Relaxed crystal structures

LuCuS2 (Pnma), relaxed in PBE:
{"group": "Pnma", "cell": {"a": 13.199, "b": 3.903, "c": 6.218}, "sites": [["Lu", "4c", 0.1336, 0.25, 0.9967], ["Cu", "4c", 0.9535, 0.25, 0.3807], ["S", "4c", 0.7931, 0.25, 0.2368], ["S", "4c", 0.9595, 0.25, 0.759]]}

LuCu3S3 (R-3), relaxed in PBE:
{"group": "R-3", "cell": {"a": 6.665, "c": 18.89}, "sites": [["Lu", "6c", 0, 0, 0.3336], ["Cu", "18f", 0.6605, 0.0001, 0.1236], ["S", "18f", 0.3347, 0.0012, 0.0819]]}

LuAsS (Pnma), relaxed in PBE:
{"group": "Pnma", "cell": {"a": 16.723, "b": 3.773, "c": 3.787}, "sites": [["Lu", "4c", 0.1458, 0.25, 0.739], ["As", "4c", 0.0006, 0.25, 0.2291], ["S", "4c", 0.3122, 0.25, 0.7409]]}

LuCu5S4 (P21/m), relaxed in PBE:
{"group": "P2_1/m", "cell": {"a": 6.783, "b": 7.849, "c": 6.499, "beta": 92.3}, "sites": [["Lu", "2a", 0, 0, 0], ["S", "4f", 0.3172, 0.9999, 0.2589], ["S", "2e", 0.8354, 0.25, 0.2158], ["S", "2e", 0.1418, 0.25, 0.7615], ["Cu", "4f", 0.6278, 0.9263, 0.3787], ["Cu", "2e", 0.1435, 0.25, 0.3723], ["Cu", "2e", 0.8168, 0.25, 0.5894], ["Cu", "2e", 0.517, 0.25, 0.3044]]}

LuCu5S4 (P21/m), relaxed in PBE:
{"group": "P2_1/m", "cell": {"a": 6.912, "b": 7.929, "c": 6.349, "beta": 90.1}, "sites": [["Lu", "2a", 0, 0, 0], ["S", "4f", 0.3078, 0.9946, 0.2731], ["S", "2e", 0.842, 0.25, 0.2283], ["S", "2e", 0.1492, 0.25, 0.7598], ["Cu", "4f", 0.6196, 0.9243, 0.3724], ["Cu", "2e", 0.1576, 0.25, 0.3546], ["Cu", "2e", 0.8437, 0.25, 0.5987], ["Cu", "2b", 0.5, 0, 0]]}

LuCu5S4 (P2/m), no spin, relaxed in PBE:
{"group": "P2/m", "cell": {"a": 6.786, "b": 3.899, "c": 6.402, "beta": 89.45}, "sites": [["Lu", "1a", 0, 0, 0], ["S", "2m", 0.3091, 0, 0.2736], ["S", "2n", 0.8311, 0.5, 0.2409], ["Cu", "2m", 0.6603, 0, 0.3552], ["Cu", "2n", 0.1505, 0.5, 0.3706], ["Cu", "1d", 0.5, 0, 0]]}

LuCu5S4 (P2/c), relaxed in PBE:
{"group": "P2/c", "cell": {"a": 6.435, "b": 7.834, "c": 6.71, "beta": 91.66}, "sites": [["Lu", "2e", 0, 0.1311, 0.25], ["S", "4g", 0.2742, 0.6403, 0.6017], ["S", "4g", 0.2426, 0.1178, 0.5905], ["Cu", "4g", 0.3554, 0.6267, 0.9456], ["Cu", "4g", 0.3741, 0.118, 0.923], ["Cu", "2c", 0, 0.5, 0]]}

LuCu5S4 (C2/c), relaxed in PBE:
{"group": "C2/c", "cell": {"a": 12.794, "b": 7.834, "c": 6.736, "beta": 89.94}, "sites": [["Lu", "4e", 0, 0.1319, 0.25], ["S", "8f", 0.1363, 0.6442, 0.5902], ["S", "8f", 0.1205, 0.1281, 0.5819], ["Cu", "8f", 0.1875, 0.6223, 0.9219], ["Cu", "8f", 0.1763, 0.1065, 0.9107], ["Cu", "4b", 0, 0.5, 0]]}

LuCu5S4 (C2/m), no spin, relaxed in PBE:
{"group": "C2/m", "cell": {"a": 6.703, "b": 3.891, "c": 13.741, "beta": 78.47}, "sites": [["Lu", "2a", 0, 0, 0], ["S", "4i", 0.2856, 0, 0.1148], ["S", "4i", 0.6408, 0, 0.3429], ["Cu", "4i", 0.5798, 0, 0.1819], ["Cu", "4i", 0.2998, 0, 0.3556], ["Cu", "2d", 0.5, 0, 0.5]]}

LuPd3S4 (Pm-3n), relaxed in PBE:
{"group": "Pm-3n", "cell": {"a": 6.672}, "sites": [["Lu", "2a", 0, 0, 0], ["Pd", "6d", 0.25, 0.5, 0], ["S", "8e", 0.25, 0.25, 0.25]]}

LuCu5S4 (P-1), no spin, relaxed in PBE:
{"group": "P-1", "cell": {"a": 7.431, "b": 7.833, "c": 6.732, "alpha": 90.15, "beta": 64.69, "gamma": 74.65}, "sites": [["Lu", "2i", -0.0003, 0.1325, 0.2493], ["S", "2i", 0.2751, 0.567, 0.467], ["S", "2i", 0.2735, 0.2907, 0.9655], ["S", "2i", 0.2372, 0.0632, 0.4739], ["S", "2i", 0.2486, 0.8236, 0.963], ["Cu", "2i", 0.3546, 0.5411, 0.7711], ["Cu", "2i", 0.3658, 0.2812, 0.2547], ["Cu", "2i", 0.3828, 0.0243, 0.729], ["Cu", "2i", 0.3495, 0.7928, 0.2558], ["Cu", "1c", 0, 0.5, 0], ["Cu", "1g", 0, 0.5, 0.5]]}

LuCoS (F-43m), relaxed in PBE:
{"group": "F-43m", "cell": {"a": 5.798}, "sites": [["Lu", "4a", 0, 0, 0], ["S", "4b", 0.5, 0.5, 0.5], ["Co", "4c", 0.25, 0.25, 0.25]]}
